Relaxed point defects in RbCuZrTe3 (P21/m)

Each is one defect in a periodic cell, named by the atoms that it adds and removes. Nearby atoms may have rearranged, and its site needn't be the most stable one. Unless it was free, the lattice is the bulk crystal's, which may come from another functional.

One Te vacancy (Cu8Rb8Te23Zr8, charge +2), loosely relaxed in r2SCAN+rVV10:
47
Lattice="-5.4028 0 -9.5901 9.525 -8.3164 0.1139 -9.525 -8.3164 -0.1139" pbc="T T T"
Zr -9.065 -7.284 -8.601
Te -6.995 -13.514 -8.318
Te -7.006 -9.332 -8.276
Te -7.016 -5.222 -8.279
Te 2.521 -9.369 -8.204
Te -11.053 -9.286 -8.157
Zr -9.001 -11.468 -8.086
Te -1.564 -9.338 -8.143
Te -1.559 -5.208 -8.14
Te -1.528 -13.596 -8.049
Zr 0.508 -11.401 -7.977
Zr 0.518 -7.274 -7.945
Rb -4.35 -15.602 -7.103
Rb -4.226 -11.453 -7.093
Rb -4.238 -3.099 -7.102
Rb -4.268 -7.27 -7.017
Cu -7.507 -10.042 -5.893
Cu -7.515 -4.5 -5.902
Cu 1.659 -9.387 -5.744
Cu 1.672 -5.209 -5.74
Te 0.043 -11.4 -5.171
Te 0.18 -7.291 -5.156
Te 0.071 -3.172 -5.169
Te -5.59 -13.509 -4.425
Te -5.544 -9.434 -4.394
Te -5.564 -5.119 -4.396
Te 3.925 -9.354 -4.316
Cu -7.156 -11.493 -3.822
Cu 2.359 -11.372 -3.716
Cu 2.438 -7.267 -3.716
Cu -6.453 -7.28 -3.464
Rb -1.161 -13.54 -2.58
Rb -1.168 -1.028 -2.594
Rb -1.14 -9.368 -2.493
Rb -1.149 -5.201 -2.517
Te -3.887 -7.278 -1.729
Zr -6.012 -9.48 -1.56
Zr -6.014 -5.085 -1.56
Te -3.897 -11.452 -1.454
Zr 3.571 -9.311 -1.524
Zr 3.574 -5.254 -1.52
Te -3.896 -3.114 -1.46
Te -7.961 -7.284 -1.426
Te 1.524 -11.4 -1.251
Te 1.542 -7.277 -1.271
Te 5.667 -7.285 -1.349
Te 1.52 -3.16 -1.254

One Te vacancy (Cu8Rb8Te23Zr8, charge +1, atomic moments summing to 0.6 μB), relaxed in r2SCAN+rVV10:
47
Lattice="-5.4028 0 -9.5901 9.525 -8.3164 0.1139 -9.525 -8.3164 -0.1139" pbc="T T T"
Zr -9.052 -7.294 -8.599
Te -7.011 -13.505 -8.313
Te -6.984 -9.346 -8.293
Te -7.008 -5.222 -8.285
Te 2.501 -9.377 -8.201
Te -11.069 -9.281 -8.153
Zr -9.027 -11.429 -8.102
Te -1.565 -9.34 -8.149
Te -1.563 -5.204 -8.145
Te -1.541 -13.608 -8.043
Zr 0.486 -11.441 -7.984
Zr 0.519 -7.269 -7.951
Rb -4.371 -15.603 -7.132
Rb -4.224 -11.454 -7.102
Rb -4.252 -3.097 -7.119
Rb -4.27 -7.272 -7.019
Cu -7.501 -10.073 -5.921
Cu -7.51 -4.484 -5.914
Cu 1.655 -9.384 -5.739
Cu 1.667 -5.217 -5.735
Te 0.039 -11.402 -5.166
Te 0.164 -7.292 -5.155
Te 0.066 -3.177 -5.17
Te -5.588 -13.513 -4.429
Te -5.562 -9.432 -4.41
Te -5.57 -5.118 -4.403
Te 3.927 -9.351 -4.319
Cu -7.157 -11.502 -3.826
Cu 2.363 -11.369 -3.713
Cu 2.436 -7.268 -3.725
Cu -6.413 -7.277 -3.408
Rb -1.148 -13.536 -2.557
Rb -1.172 -1.032 -2.58
Rb -1.122 -9.366 -2.477
Rb -1.132 -5.192 -2.492
Te -3.872 -7.277 -1.739
Te -3.88 -11.453 -1.47
Zr -5.971 -9.423 -1.544
Zr 3.568 -9.323 -1.519
Zr 3.567 -5.218 -1.516
Zr -5.993 -5.147 -1.543
Te -3.895 -3.11 -1.462
Te -8.008 -7.29 -1.405
Te 1.547 -7.271 -1.28
Te 5.659 -7.277 -1.346
Te 1.533 -3.136 -1.255
Te 1.541 -11.41 -1.249

One Cu vacancy (Cu7Rb8Te24Zr8, charge -1), relaxed in r2SCAN+rVV10:
47
Lattice="-5.4028 0 -9.5901 9.525 -8.3164 0.1139 -9.525 -8.3164 -0.1139" pbc="T T T"
Te -6.952 -13.506 -8.33
Te -6.95 -9.353 -8.299
Te -11.054 -9.341 -8.255
Te -6.953 -5.193 -8.293
Te -1.534 -9.369 -8.157
Te 2.571 -9.364 -8.217
Te -1.532 -5.179 -8.157
Te -1.53 -13.52 -8.145
Zr -8.966 -11.438 -8.077
Zr -8.963 -7.268 -8.072
Zr 0.555 -11.414 -7.967
Zr 0.543 -7.267 -7.916
Rb -4.223 -7.266 -7.104
Rb -4.265 -15.591 -7.027
Rb -4.242 -11.443 -7.012
Rb -4.239 -3.092 -7.011
Cu -7.842 -9.359 -5.854
Cu 1.673 -9.377 -5.777
Cu -7.839 -5.198 -5.839
Cu 1.676 -5.199 -5.776
Te -9.348 -7.282 -5.276
Te 0.162 -11.443 -5.176
Te 0.219 -7.281 -5.174
Te 0.18 -3.119 -5.167
Te -5.638 -13.521 -4.43
Te -5.578 -9.337 -4.427
Te -5.575 -5.203 -4.426
Te 3.884 -9.332 -4.325
Cu -7.075 -11.424 -3.826
Cu 2.434 -11.44 -3.754
Cu -7.081 -7.271 -3.844
Rb -1.181 -1.061 -2.551
Rb -1.182 -13.514 -2.545
Rb -1.109 -9.337 -2.532
Rb -1.104 -5.222 -2.532
Zr -5.959 -9.364 -1.635
Zr 3.552 -9.36 -1.554
Zr -5.967 -5.2 -1.639
Te -3.869 -11.426 -1.464
Zr 3.548 -5.205 -1.546
Te -3.87 -3.138 -1.463
Te -7.978 -7.28 -1.401
Te -3.871 -7.277 -1.45
Te 1.542 -11.454 -1.289
Te 1.581 -7.274 -1.254
Te 5.636 -7.28 -1.339
Te 1.539 -3.103 -1.27

One Zr vacancy (Cu8Rb8Te24Zr7, charge -4), relaxed in r2SCAN+rVV10:
47
Lattice="-5.4028 0 -9.5901 9.525 -8.3164 0.1139 -9.525 -8.3164 -0.1139" pbc="T T T"
Te -6.975 -13.566 -8.3
Te -6.995 -9.437 -8.286
Te -6.994 -5.138 -8.27
Te -11.096 -9.436 -8.233
Te -1.563 -9.327 -8.169
Te 2.549 -9.313 -8.185
Te -1.563 -5.233 -8.172
Te -1.572 -13.444 -8.119
Zr -8.969 -11.331 -8.095
Zr 0.562 -11.546 -7.974
Zr 0.526 -7.28 -7.951
Rb -4.158 -15.592 -7.106
Rb -4.308 -11.402 -7.098
Rb -4.407 -7.278 -7.095
Rb -4.313 -3.147 -7.099
Cu -7.883 -9.479 -5.823
Cu -7.862 -5.121 -5.784
Cu 1.684 -9.335 -5.731
Cu 1.688 -5.277 -5.728
Te -9.28 -7.295 -5.35
Te 0.126 -11.37 -5.163
Te 0.131 -3.235 -5.175
Te 0.127 -7.302 -5.142
Te -5.539 -13.533 -4.454
Te -5.615 -9.348 -4.4
Te -5.571 -5.169 -4.394
Te 3.98 -9.322 -4.339
Cu -7.096 -11.478 -3.945
Cu 2.434 -11.385 -3.828
Cu 2.433 -7.267 -3.783
Cu -7.154 -7.231 -3.823
Rb -1.069 -13.583 -2.621
Rb -1.065 -1.003 -2.619
Rb -1.142 -9.372 -2.415
Rb -1.135 -5.193 -2.406
Te -3.818 -11.481 -1.472
Zr 3.582 -9.383 -1.522
Zr -5.821 -9.279 -1.526
Zr -5.834 -5.272 -1.522
Zr 3.578 -5.178 -1.526
Te -3.821 -3.075 -1.471
Te 1.592 -11.445 -1.358
Te -3.814 -7.28 -1.444
Te 5.671 -7.283 -1.351
Te 1.604 -3.113 -1.359
Te -7.917 -7.274 -1.341
Te 1.571 -7.277 -1.325

One Zr vacancy (Cu8Rb8Te24Zr7, charge -3, atomic moments summing to 0.7 μB), loosely relaxed in r2SCAN+rVV10:
47
Lattice="-5.4028 0 -9.5901 9.525 -8.3164 0.1139 -9.525 -8.3164 -0.1139" pbc="T T T"
Te -6.984 -13.562 -8.306
Te -6.999 -9.414 -8.267
Te -6.996 -5.139 -8.262
Te -11.084 -9.39 -8.209
Te -1.558 -9.348 -8.173
Te 2.534 -9.32 -8.198
Te -1.555 -5.214 -8.165
Te -1.557 -13.486 -8.106
Zr -8.961 -11.331 -8.093
Zr 0.56 -11.538 -7.983
Zr 0.517 -7.28 -7.965
Rb -4.203 -15.59 -7.112
Rb -4.3 -11.416 -7.106
Rb -4.382 -7.275 -7.105
Rb -4.3 -3.138 -7.103
Cu -7.866 -9.432 -5.798
Cu -7.859 -5.142 -5.781
Cu 1.685 -9.338 -5.736
Cu 1.694 -5.271 -5.726
Te -9.289 -7.286 -5.341
Te 0.127 -11.377 -5.174
Te 0.129 -7.3 -5.154
Te 0.147 -3.218 -5.172
Te -5.546 -13.526 -4.446
Te -5.589 -9.358 -4.392
Te -5.582 -5.186 -4.397
Te 3.969 -9.323 -4.339
Cu -7.099 -11.464 -3.929
Cu -7.125 -7.257 -3.868
Cu 2.429 -11.397 -3.831
Cu 2.422 -7.266 -3.786
Rb -1.087 -13.567 -2.595
Rb -1.082 -1.02 -2.599
Rb -1.137 -9.369 -2.425
Rb -1.135 -5.201 -2.421
Te -3.823 -11.486 -1.478
Zr 3.574 -9.366 -1.526
Zr -5.82 -9.317 -1.501
Te -3.821 -7.281 -1.459
Zr -5.831 -5.242 -1.5
Zr 3.574 -5.193 -1.518
Te -3.831 -3.081 -1.48
Te 1.599 -11.441 -1.35
Te -7.919 -7.282 -1.396
Te 5.682 -7.283 -1.358
Te 1.562 -7.279 -1.325
Te 1.602 -3.117 -1.339

One interstitial Te atom (Cu8Rb8Te25Zr8, charge -2), loosely relaxed in r2SCAN+rVV10:
49
Lattice="-5.4028 0 -9.5901 9.525 -8.3164 0.1139 -9.525 -8.3164 -0.1139" pbc="T T T"
Te -3.072 -3.088 -8.893
Te -7.113 -13.38 -8.363
Te -7.091 -9.5 -8.375
Zr -9.721 -11.396 -8.345
Te -6.796 -5.048 -8.338
Te -1.471 -13.493 -8.152
Te 2.721 -9.518 -8.211
Te -1.462 -9.375 -8.153
Te -11.011 -8.818 -8.112
Zr -8.674 -7.206 -8.109
Zr 0.562 -11.45 -8
Zr 0.843 -7.365 -7.981
Te -1.473 -5.691 -7.996
Rb -4.425 -15.483 -7.137
Rb -4.245 -11.433 -7.077
Rb -4.404 -7.385 -7.137
Cu -7.819 -5.145 -5.951
Cu -7.71 -9.277 -5.853
Cu 1.723 -9.428 -5.812
Cu 1.875 -5.331 -5.704
Rb -3.25 -3.135 -5.498
Te 0.175 -3.145 -5.419
Te -9.258 -7.244 -5.317
Te 0.203 -11.445 -5.184
Te 0.275 -7.338 -5.196
Cu -6.9 -11.447 -4.781
Te -5.652 -5.274 -4.418
Te -5.438 -13.528 -4.315
Te -5.479 -9.324 -4.328
Te 3.908 -9.256 -4.301
Cu 2.481 -11.407 -3.756
Cu -7.093 -7.364 -3.792
Cu 2.456 -7.165 -3.694
Rb -1.167 -13.521 -2.557
Rb -1.165 -9.372 -2.556
Rb -1.165 -5.323 -2.554
Rb -1.168 -0.933 -2.544
Te 1.543 -3.122 -2.293
Te -3.899 -11.431 -1.579
Zr -5.938 -5.204 -1.615
Zr 3.601 -9.33 -1.495
Te -3.899 -7.324 -1.454
Te -3.822 -3.124 -1.531
Zr -6.109 -9.447 -1.376
Te -8.008 -7.243 -1.373
Te 1.582 -11.429 -1.305
Te 1.527 -7.301 -1.269
Te 5.621 -7.227 -1.322
Zr 3.409 -5.073 -1.235

One interstitial Te atom (Cu8Rb8Te25Zr8, charge -1, atomic moments summing to 0.6 μB), loosely relaxed in r2SCAN+rVV10:
49
Lattice="-5.4028 0 -9.5901 9.525 -8.3164 0.1139 -9.525 -8.3164 -0.1139" pbc="T T T"
Te -3.166 -3.113 -9.056
Te -7.104 -13.376 -8.355
Te -7.095 -9.495 -8.359
Zr -9.634 -11.422 -8.344
Te -6.8 -5.058 -8.329
Te 2.725 -9.504 -8.204
Te -1.459 -13.503 -8.15
Te -1.461 -9.359 -8.145
Te -10.995 -8.898 -8.105
Zr -8.695 -7.19 -8.085
Zr 0.567 -11.435 -7.989
Zr 0.833 -7.371 -7.959
Te -1.463 -5.644 -7.992
Rb -4.395 -15.484 -7.14
Rb -4.217 -11.429 -7.095
Rb -4.381 -7.378 -7.13
Cu -7.816 -5.142 -5.936
Cu 1.727 -9.429 -5.801
Cu -7.698 -9.248 -5.838
Cu 1.866 -5.34 -5.706
Rb -3.277 -3.126 -5.59
Te 0.192 -3.135 -5.358
Te -9.266 -7.236 -5.304
Te 0.203 -11.442 -5.179
Te 0.27 -7.339 -5.182
Cu -6.861 -11.446 -4.806
Te -5.645 -5.27 -4.407
Te -5.436 -13.539 -4.33
Te -5.466 -9.318 -4.338
Te 3.908 -9.257 -4.289
Cu -7.091 -7.368 -3.789
Cu 2.474 -11.41 -3.742
Cu 2.453 -7.162 -3.685
Rb -1.217 -5.331 -2.556
Rb -1.221 -0.913 -2.551
Rb -1.167 -13.511 -2.547
Rb -1.164 -9.374 -2.543
Te 1.516 -3.116 -2.31
Te -3.9 -11.432 -1.582
Zr -5.947 -5.206 -1.611
Zr 3.588 -9.345 -1.492
Te -3.833 -3.122 -1.519
Zr -6.085 -9.436 -1.412
Te -8 -7.261 -1.364
Te -3.914 -7.33 -1.424
Te 1.577 -11.431 -1.29
Te 1.534 -7.288 -1.256
Te 5.607 -7.221 -1.294
Zr 3.433 -5.104 -1.286

One interstitial Rb atom (Cu8Rb9Te24Zr8, charge +1), relaxed in r2SCAN+rVV10:
49
Lattice="-5.4028 0 -9.5901 9.525 -8.3164 0.1139 -9.525 -8.3164 -0.1139" pbc="T T T"
Te -7.133 -13.574 -8.393
Te -7.13 -9.305 -8.389
Te -7.028 -5.22 -8.389
Te -11.15 -9.351 -8.347
Te 2.493 -9.339 -8.277
Te -1.634 -13.457 -8.161
Te -1.642 -9.419 -8.16
Te -1.632 -5.198 -8.235
Zr -9.1 -11.433 -8.127
Zr -9.104 -7.233 -8.122
Zr 0.529 -11.434 -7.999
Zr 0.413 -7.317 -8.015
Rb -4.6 -11.44 -7.74
Rb -4.332 -15.59 -7.183
Rb -4.326 -7.266 -7.186
Rb -4.328 -3.11 -7.149
Cu -8.001 -9.371 -5.955
Cu -7.78 -5.286 -5.9
Cu 1.502 -5.223 -5.855
Cu 1.738 -9.288 -5.789
Te -9.431 -7.257 -5.322
Te 0.366 -11.447 -5.178
Te 0.077 -7.324 -5.214
Te 0.069 -3.133 -5.229
Rb -2.974 -11.437 -4.923
Te -5.738 -13.542 -4.58
Te -5.715 -9.299 -4.569
Te -5.505 -5.221 -4.493
Te 4.01 -9.293 -4.381
Cu -7.152 -11.41 -3.952
Cu -7.152 -7.174 -3.933
Cu 2.629 -11.416 -3.845
Cu 2.351 -7.346 -3.814
Rb -1.205 -5.199 -2.595
Rb -1.207 -1.053 -2.598
Rb -1.087 -13.598 -2.433
Rb -1.087 -9.289 -2.428
Zr -5.99 -9.369 -1.742
Zr -5.945 -5.215 -1.702
Zr 3.577 -9.344 -1.59
Zr 3.535 -5.188 -1.633
Te -3.878 -11.434 -1.526
Te 1.58 -11.433 -1.493
Te -7.969 -7.287 -1.467
Te -3.911 -7.294 -1.516
Te -3.892 -3.119 -1.492
Te 5.614 -7.266 -1.412
Te 1.516 -3.114 -1.39
Te 1.551 -7.266 -1.344

One interstitial Cu atom (Cu9Rb8Te24Zr8, charge +1), loosely relaxed in r2SCAN+rVV10:
49
Lattice="-5.4028 0 -9.5901 9.525 -8.3164 0.1139 -9.525 -8.3164 -0.1139" pbc="T T T"
Cu -1.811 -3.12 -9.391
Te -6.935 -13.51 -8.319
Te -6.943 -9.364 -8.315
Te -6.944 -5.185 -8.319
Te 2.581 -9.374 -8.207
Te -1.52 -13.531 -8.141
Te -11.071 -9.309 -8.149
Te -1.518 -9.34 -8.137
Zr -8.91 -7.248 -8.088
Zr -8.908 -11.436 -8.011
Zr 0.531 -11.432 -7.967
Zr 0.618 -7.296 -7.976
Te -1.555 -5.246 -8.034
Rb -4.275 -15.571 -7.057
Rb -4.276 -7.285 -7.061
Rb -4.206 -11.43 -7.038
Rb -4.278 -3.116 -6.958
Cu -7.835 -9.35 -5.865
Cu -7.846 -5.206 -5.868
Cu 1.679 -9.364 -5.757
Cu 1.699 -5.225 -5.757
Te -9.356 -7.283 -5.309
Te 0.179 -11.443 -5.171
Te 0.171 -7.285 -5.195
Te 0.229 -3.132 -5.131
Te -5.565 -13.512 -4.443
Te -5.564 -9.321 -4.445
Te -5.593 -5.194 -4.423
Te 3.93 -9.338 -4.309
Cu -7.009 -11.408 -3.856
Cu -7.107 -7.265 -3.878
Cu 2.421 -7.26 -3.766
Cu 2.435 -11.425 -3.735
Rb -1.173 -13.532 -2.56
Rb -1.171 -9.355 -2.563
Rb -1.18 -5.218 -2.561
Rb -1.182 -1.037 -2.569
Zr -5.949 -9.248 -1.681
Zr 3.579 -5.31 -1.564
Zr -5.973 -5.175 -1.631
Zr 3.551 -9.387 -1.517
Te -3.87 -3.123 -1.456
Te -3.86 -11.436 -1.449
Te -7.996 -7.262 -1.422
Te -3.87 -7.261 -1.441
Te 1.523 -11.436 -1.286
Te 1.532 -7.29 -1.308
Te 5.66 -7.299 -1.333
Te 1.542 -3.115 -1.338

One interstitial Zr atom (Cu8Rb8Te24Zr9, charge +4), relaxed in r2SCAN+rVV10:
49
Lattice="-5.4028 0 -9.5901 9.525 -8.3164 0.1139 -9.525 -8.3164 -0.1139" pbc="T T T"
Te -6.942 -13.565 -8.398
Te -6.934 -9.339 -8.405
Zr 0.239 -11.454 -8.327
Te -11.078 -9.451 -8.296
Te -7.05 -5.152 -8.309
Te 2.456 -9.412 -8.192
Zr -9.048 -7.438 -8.171
Te -1.561 -5.105 -8.187
Te -1.605 -13.582 -8.067
Zr -8.901 -11.442 -8.128
Te -1.607 -9.318 -8.064
Zr 0.451 -7.126 -8.061
Rb -4.285 -15.706 -7.135
Rb -4.283 -7.178 -7.13
Rb -4.298 -11.45 -7.017
Zr -6.654 -3.116 -6.296
Cu -7.75 -9.322 -5.952
Cu -7.979 -5.568 -5.878
Cu 1.746 -5.289 -5.842
Cu 1.526 -9.01 -5.744
Rb -2.952 -3.126 -5.514
Te -9.508 -7.469 -5.35
Te 0.278 -11.453 -5.289
Te -0.018 -7.12 -5.236
Te 0.429 -3.143 -5.175
Te -5.553 -13.584 -4.48
Te -5.52 -9.317 -4.481
Te -5.766 -5.219 -4.457
Te 3.753 -9.346 -4.337
Cu -7.231 -7.419 -3.969
Cu -6.909 -11.438 -3.787
Cu 2.252 -7.164 -3.834
Cu 2.564 -11.445 -3.374
Rb -1.132 -13.555 -2.603
Rb -1.137 -9.347 -2.601
Rb -1.01 -5.173 -2.391
Rb -1.013 -1.08 -2.406
Zr -5.862 -9.409 -1.684
Te -3.885 -3.127 -1.68
Zr 3.642 -5.177 -1.57
Te -3.784 -11.455 -1.518
Te -3.854 -7.229 -1.53
Zr -5.994 -5.272 -1.499
Zr 3.533 -9.301 -1.375
Te -7.932 -7.323 -1.44
Te 5.663 -7.337 -1.423
Te 1.583 -7.257 -1.3
Te 1.665 -3.123 -1.258
Te 1.537 -11.444 -1.115

One interstitial Zr atom (Cu8Rb8Te24Zr9, charge +3, atomic moments summing to 0.7 μB), relaxed in r2SCAN+rVV10:
49
Lattice="-5.4028 0 -9.5901 9.525 -8.3164 0.1139 -9.525 -8.3164 -0.1139" pbc="T T T"
Te -6.948 -13.562 -8.404
Te -6.938 -9.336 -8.405
Te -11.084 -9.459 -8.299
Te -7.017 -5.195 -8.329
Zr 0.371 -11.453 -8.168
Te 2.495 -9.376 -8.218
Zr -9.057 -7.422 -8.166
Te -1.561 -5.101 -8.189
Te -1.602 -13.581 -8.071
Zr -8.899 -11.441 -8.126
Te -1.6 -9.318 -8.074
Zr 0.449 -7.146 -8.06
Rb -4.28 -15.704 -7.145
Rb -4.277 -7.183 -7.134
Rb -4.285 -11.449 -7.036
Zr -6.675 -3.12 -6.321
Cu -7.761 -9.317 -5.951
Cu -8.004 -5.558 -5.901
Cu 1.511 -9.014 -5.781
Cu 1.746 -5.291 -5.844
Rb -2.98 -3.127 -5.509
Te -9.522 -7.464 -5.354
Te 0.251 -11.451 -5.224
Te -0.029 -7.124 -5.246
Te 0.42 -3.143 -5.177
Te -5.544 -13.579 -4.488
Te -5.514 -9.327 -4.49
Te -5.798 -5.222 -4.472
Te 3.722 -9.342 -4.353
Cu -7.234 -7.445 -3.981
Cu 2.241 -7.142 -3.85
Cu -6.908 -11.441 -3.791
Cu 2.543 -11.447 -3.385
Rb -1.135 -13.564 -2.583
Rb -1.141 -9.333 -2.584
Rb -1.021 -5.175 -2.399
Rb -1.021 -1.079 -2.405
Zr -5.873 -9.388 -1.692
Zr 3.634 -5.196 -1.578
Te -3.876 -3.123 -1.635
Te -3.794 -11.453 -1.52
Te -7.926 -7.311 -1.46
Te -3.847 -7.221 -1.538
Zr -5.959 -5.232 -1.462
Te 5.667 -7.348 -1.429
Zr 3.558 -9.341 -1.35
Te 1.584 -7.264 -1.32
Te 1.665 -3.123 -1.266
Te 1.534 -11.446 -1.109

Te in place of one Rb atom (Cu8Rb7Te25Zr8, charge +1), loosely relaxed in r2SCAN+rVV10:
48
Lattice="-5.4028 0 -9.5901 9.525 -8.3164 0.1139 -9.525 -8.3164 -0.1139" pbc="T T T"
Te -6.947 -5.186 -8.442
Te -10.988 -9.428 -8.271
Te -6.939 -9.38 -8.31
Te 2.556 -9.369 -8.26
Te -6.883 -13.638 -8.238
Te -1.539 -13.573 -8.197
Te -1.583 -9.372 -8.23
Zr -8.917 -7.236 -8.221
Zr 0.507 -11.416 -8.086
Te -1.525 -5.215 -8.132
Zr -8.838 -11.58 -7.974
Zr 0.536 -7.318 -7.996
Rb -4.21 -11.564 -7.076
Rb -4.249 -7.284 -7.057
Rb -4.289 -3.096 -7.067
Cu -7.913 -5.069 -6.052
Cu -7.922 -9.321 -5.902
Cu 1.626 -9.349 -5.858
Te -12.177 -8.268 -5.898
Cu 1.74 -5.192 -5.658
Te 0.13 -11.399 -5.256
Te -9.32 -7.206 -5.332
Te 0.164 -7.286 -5.196
Te 0.178 -3.122 -5.144
Te -5.79 -5.239 -4.507
Te -5.499 -13.499 -4.389
Te -5.691 -9.4 -4.448
Te 3.851 -9.244 -4.425
Cu -7.106 -11.537 -3.808
Cu 2.422 -11.362 -3.793
Cu -7.089 -7.339 -3.733
Cu 2.407 -7.163 -3.747
Rb -1.228 -9.371 -2.575
Rb -1.238 -5.233 -2.63
Rb -1.278 -13.398 -2.537
Rb -1.138 -1.003 -2.49
Zr -6.173 -9.298 -1.711
Zr 3.529 -9.298 -1.605
Zr -5.965 -5.131 -1.624
Te -3.899 -3.092 -1.6
Te -3.959 -7.285 -1.534
Zr 3.491 -5.186 -1.511
Te 5.629 -7.24 -1.382
Te 1.529 -11.385 -1.346
Te -4.047 -11.295 -1.278
Te 1.49 -7.258 -1.314
Te -8.06 -7.199 -1.337
Te 1.434 -3.126 -1.286

Te in place of one Rb atom (Cu8Rb7Te25Zr8, charge -1), loosely relaxed in r2SCAN+rVV10:
48
Lattice="-5.4028 0 -9.5901 9.525 -8.3164 0.1139 -9.525 -8.3164 -0.1139" pbc="T T T"
Te -6.914 -5.147 -8.427
Te -6.962 -13.595 -8.283
Te -6.866 -9.425 -8.311
Te -10.949 -9.273 -8.283
Te -1.476 -13.582 -8.178
Te 2.526 -9.301 -8.238
Zr -8.926 -11.483 -8.065
Te -1.608 -9.389 -8.113
Zr -8.823 -7.254 -8.112
Te -1.562 -5.164 -8.148
Zr 0.532 -11.401 -8.019
Zr 0.494 -7.281 -7.971
Rb -4.342 -3.175 -7.258
Rb -4.213 -11.683 -7.054
Rb -4.259 -7.266 -7.048
Te -3.328 -0.271 -5.982
Cu -7.795 -9.358 -5.879
Cu 1.548 -9.303 -5.859
Cu -7.693 -5.154 -5.938
Cu 1.648 -5.181 -5.728
Te -9.178 -7.206 -5.329
Te 0.233 -11.469 -5.198
Te 0.08 -7.25 -5.172
Te 0.169 -3.087 -5.19
Te -5.625 -13.533 -4.412
Te -5.535 -9.379 -4.444
Te -5.468 -5.156 -4.436
Te 3.691 -9.226 -4.295
Cu -7.092 -11.433 -3.873
Cu -6.968 -7.247 -3.833
Cu 2.47 -11.501 -3.712
Cu 2.272 -7.137 -3.643
Rb -1.31 -0.929 -2.766
Rb -1.26 -13.532 -2.614
Rb -1.169 -9.392 -2.562
Rb -1.239 -5.135 -2.612
Zr -6.012 -9.301 -1.68
Zr -5.939 -5.19 -1.63
Zr 3.476 -9.311 -1.492
Te -3.851 -7.282 -1.486
Zr 3.458 -5.136 -1.527
Te -3.918 -3.029 -1.502
Te -3.932 -11.406 -1.426
Te -7.994 -7.24 -1.436
Te 1.517 -11.464 -1.301
Te 5.542 -7.245 -1.325
Te 1.457 -3.017 -1.349
Te 1.436 -7.214 -1.213

Te in place of one Rb atom (Cu8Rb7Te25Zr8, charge -3), relaxed in r2SCAN+rVV10:
48
Lattice="-5.4028 0 -9.5901 9.525 -8.3164 0.1139 -9.525 -8.3164 -0.1139" pbc="T T T"
Te -6.771 -9.51 -8.37
Te -6.774 -5.029 -8.397
Te -1.319 -13.656 -8.254
Te -7.075 -13.628 -8.318
Te -10.864 -9.175 -8.316
Te 2.449 -9.226 -8.274
Zr -8.658 -7.268 -8.198
Zr -8.982 -11.415 -8.14
Zr 0.55 -11.424 -8.066
Te -1.679 -9.463 -8.126
Te -1.666 -5.057 -8.122
Zr 0.345 -7.256 -8.005
Rb -4.118 -11.991 -7.007
Rb -4.234 -7.27 -7.021
Rb -4.159 -2.534 -6.967
Cu -7.661 -5.136 -5.959
Cu -7.646 -9.427 -5.925
Cu 1.418 -9.298 -5.917
Cu 1.509 -5.324 -5.79
Te -3.265 -15.755 -5.535
Te -9.033 -7.279 -5.422
Te 0.192 -11.506 -5.241
Te -0.093 -7.291 -5.183
Te 0.236 -3.084 -5.199
Te -5.423 -9.457 -4.455
Te -5.446 -5.071 -4.479
Te -5.815 -13.562 -4.392
Te 3.547 -9.294 -4.287
Cu -6.814 -7.264 -3.909
Cu -7.101 -11.353 -3.737
Cu 2.349 -11.542 -3.621
Cu 2.115 -7.202 -3.636
Rb -1.385 -13.724 -2.868
Rb -1.32 -0.873 -2.804
Rb -1.129 -9.486 -2.551
Rb -1.149 -5.06 -2.564
Zr -5.892 -5.241 -1.681
Zr -5.867 -9.339 -1.636
Te -3.723 -7.263 -1.587
Te -3.897 -11.548 -1.509
Zr 3.34 -9.395 -1.543
Te -7.912 -7.28 -1.535
Zr 3.391 -5.171 -1.52
Te -3.932 -3.004 -1.543
Te 5.408 -7.295 -1.34
Te 1.476 -11.644 -1.193
Te 1.369 -7.251 -1.171
Te 1.507 -2.929 -1.22

Te in place of one Cu atom (Cu7Rb8Te25Zr8, charge +3), loosely relaxed in r2SCAN+rVV10:
48
Lattice="-5.4028 0 -9.5901 9.525 -8.3164 0.1139 -9.525 -8.3164 -0.1139" pbc="T T T"
Te -6.945 -13.517 -8.277
Te -6.951 -9.353 -8.277
Te -6.953 -5.208 -8.283
Te 2.576 -9.357 -8.157
Te -11.057 -9.346 -8.243
Zr 0.616 -7.277 -8.241
Te -1.532 -13.52 -8.125
Zr -8.965 -11.384 -8.093
Te -1.502 -9.35 -8.111
Zr -8.977 -7.277 -8.064
Te -1.504 -5.205 -8.111
Zr 0.564 -11.49 -7.979
Rb -4.214 -3.176 -7.164
Rb -4.214 -11.373 -7.146
Rb -4.278 -7.274 -7.006
Rb -4.195 -15.583 -6.916
Cu -7.868 -9.377 -5.83
Cu -7.847 -5.186 -5.825
Cu 1.613 -9.366 -5.705
Cu 1.6 -5.23 -5.72
Te -0.144 -7.295 -5.486
Te -9.357 -7.28 -5.27
Te 0.101 -11.445 -5.191
Te 0.103 -3.139 -5.191
Te -5.564 -13.118 -4.407
Te -5.611 -9.317 -4.408
Te -5.588 -5.213 -4.409
Te 3.979 -9.757 -4.3
Te 2.449 -7.287 -4.053
Cu -7.263 -11.231 -3.818
Cu -7.133 -7.252 -3.819
Cu 2.273 -11.625 -3.713
Rb -1.144 -13.496 -2.542
Rb -1.062 -9.303 -2.511
Rb -1.068 -5.251 -2.515
Rb -1.133 -1.065 -2.535
Zr -5.989 -9.276 -1.595
Zr -5.973 -5.271 -1.588
Te -3.818 -11.337 -1.493
Te -3.855 -7.276 -1.461
Te 5.634 -7.275 -1.501
Te -3.814 -3.201 -1.483
Te -8.02 -7.264 -1.362
Zr 3.695 -9.535 -1.336
Zr 3.704 -5.006 -1.336
Te 1.564 -11.458 -1.224
Te 1.677 -7.26 -1.188
Te 1.561 -3.086 -1.22
